Relaxed structures: Fm-3m RbI(100) on P4/mmm Ca3BN3(110)

3 cells of RbI(100) on 2 of Ca3BN3(110), with [011] along [1-10]; the film is strained by +4.4% and −3.1% in the plane and +0.1% along its normal. The learned potential PET-MAD placed the film on the substrate, for up to three pairs of terminations. DFT then relaxed up to 6 Å on each side of the interface, with the rest of the substrate held and the rest of the film rigid, and the same atoms of each slab alone.

The interface (18 B, 54 Ca, 15 I, 54 N and 15 Rb atoms), relaxed in r2SCAN+rVV10:
156
Lattice="5.0128 0 0 0 16.1975 0 0 0 51.2" pbc="T T F"
Ca 2.508 2.194 6.627
B 0 4.04 6.635
Ca 2.509 5.897 6.628
Ca 2.508 10.293 6.627
B 0 12.139 6.635
Ca 2.509 13.996 6.628
N 5.007 2.688 6.683
N 0.003 5.391 6.691
N 2.503 8.093 6.738
N 5.007 10.787 6.683
N 0.003 13.49 6.691
N 2.503 16.192 6.738
Ca 0.003 8.097 6.764
Ca 0.003 16.195 6.764
Ca 0 2.271 9.139
N 2.504 2.705 9.149
B 2.507 4.05 9.143
Ca 0.002 5.825 9.14
Ca 0 10.369 9.139
N 2.504 10.804 9.149
B 2.507 12.149 9.143
Ca 0.002 13.924 9.14
N 2.509 5.395 9.153
N 0 8.097 9.15
Ca 2.507 8.096 9.185
N 2.509 13.494 9.153
N 0 16.196 9.15
Ca 2.507 16.195 9.185
Ca 0 0 11.65
N 2.506 0 11.65
Ca 2.506 2.25 11.65
N 0 2.703 11.65
B 0 4.049 11.65
N 0 5.396 11.65
Ca 2.506 5.848 11.65
Ca 0 8.099 11.65
N 2.506 8.099 11.65
Ca 2.506 10.349 11.65
N 0 10.802 11.65
B 0 12.148 11.65
N 0 13.494 11.65
Ca 2.506 13.947 11.65
N 0 0 14.156
Ca 2.506 0 14.156
Ca 0 2.25 14.156
N 2.506 2.703 14.156
B 2.506 4.049 14.156
N 2.506 5.396 14.156
Ca 0 5.848 14.156
N 0 8.099 14.156
Ca 2.506 8.099 14.156
Ca 0 10.349 14.156
N 2.506 10.802 14.156
B 2.506 12.148 14.156
N 2.506 13.494 14.156
Ca 0 13.947 14.156
Ca 0 0 16.662
N 2.506 0 16.662
Ca 2.506 2.25 16.662
N 0 2.703 16.662
B 0 4.049 16.662
N 0 5.396 16.662
Ca 2.506 5.848 16.662
Ca 0 8.099 16.662
N 2.506 8.099 16.662
Ca 2.506 10.349 16.662
N 0 10.802 16.662
B 0 12.148 16.662
N 0 13.494 16.662
Ca 2.506 13.947 16.662
N 0 0 19.169
Ca 2.506 0 19.169
Ca 0 2.25 19.169
N 2.506 2.703 19.169
B 2.506 4.049 19.169
N 2.506 5.396 19.169
Ca 0 5.848 19.169
N 0 8.099 19.169
Ca 2.506 8.099 19.169
Ca 0 10.349 19.169
N 2.506 10.802 19.169
B 2.506 12.148 19.169
N 2.506 13.494 19.169
Ca 0 13.947 19.169
Ca 0 0 21.675
N 2.506 0 21.675
Ca 2.506 2.25 21.675
N 0 2.703 21.675
B 0 4.049 21.675
N 0 5.396 21.675
Ca 2.506 5.848 21.675
Ca 0 8.099 21.675
N 2.506 8.099 21.675
Ca 2.506 10.349 21.675
N 0 10.802 21.675
B 0 12.148 21.675
N 0 13.494 21.675
Ca 2.506 13.947 21.675
Ca 2.506 8.108 24.141
Ca 2.506 16.188 24.141
Ca 0 2.266 24.174
N 2.506 2.704 24.161
B 2.506 4.05 24.161
N 2.506 5.395 24.161
Ca 0 5.833 24.174
N 0 8.106 24.169
Ca 0 10.38 24.196
N 2.506 10.799 24.201
B 2.506 12.148 24.215
N 2.506 13.497 24.201
Ca 0 13.917 24.196
N 0 16.19 24.169
Ca 0 0.02 26.491
Ca 0 8.078 26.491
N 2.506 0.075 26.574
N 0 2.695 26.643
N 0 5.401 26.642
N 2.506 8.023 26.574
Ca 2.507 2.279 26.681
B 0 4.048 26.693
Ca 2.506 5.819 26.681
N 0 10.794 26.669
B 0 12.148 26.679
N 0 13.501 26.669
Ca 2.506 10.228 26.814
Ca 2.507 14.068 26.814
I 2.508 4.05 29.669
Rb 0.003 1.312 29.837
Rb 0.003 6.788 29.84
Rb 0.002 12.149 29.888
I 2.509 9.596 30.079
I 2.509 14.701 30.078
I 5.012 1.368 33.498
Rb 2.506 4.044 33.509
I 5.012 6.72 33.499
Rb 2.506 9.472 33.619
I 0 12.143 33.6
Rb 2.506 14.814 33.618
Rb 5.012 1.34 37.208
I 2.505 4.04 37.208
Rb 5.012 6.739 37.208
I 2.505 9.439 37.208
Rb 5.012 12.139 37.208
I 2.505 14.838 37.208
I 5.006 1.342 40.867
Rb 2.516 4.05 40.874
I 5.006 6.742 40.867
Rb 2.516 9.449 40.874
I 5.006 12.141 40.867
Rb 2.516 14.848 40.874
Rb 0 1.345 44.513
I 2.505 4.044 44.538
Rb 0 6.745 44.513
I 2.505 9.444 44.538
Rb 0 12.144 44.513
I 2.505 14.843 44.538

The strained slab of Fm-3m RbI(100) alone (15 I and 15 Rb atoms), relaxed in r2SCAN+rVV10:
30
Lattice="5.0128 0 0 0 16.1975 0 0 0 28" pbc="T T F"
Rb 0.003 1.361 6.71
I 2.505 4.061 6.668
Rb 0.003 6.753 6.71
I 2.504 9.46 6.679
Rb 0.001 12.157 6.71
I 2.505 14.862 6.678
Rb 2.502 4.041 10.336
Rb 2.502 9.444 10.347
Rb 2.502 14.835 10.345
I 5.006 1.347 10.351
I 5.006 6.742 10.351
I 5.006 12.143 10.355
Rb 5.011 1.33 14.002
I 2.505 4.029 14.002
Rb 5.011 6.729 14.002
I 2.505 9.428 14.002
Rb 5.011 12.128 14.002
I 2.505 14.828 14.002
I 5.006 1.332 17.661
Rb 2.516 4.039 17.668
I 5.006 6.731 17.661
Rb 2.516 9.439 17.668
I 5.006 12.13 17.661
Rb 2.516 14.838 17.668
Rb 0 1.335 21.307
I 2.504 4.034 21.332
Rb 0 6.734 21.307
I 2.504 9.433 21.332
Rb 0 12.133 21.307
I 2.504 14.832 21.332
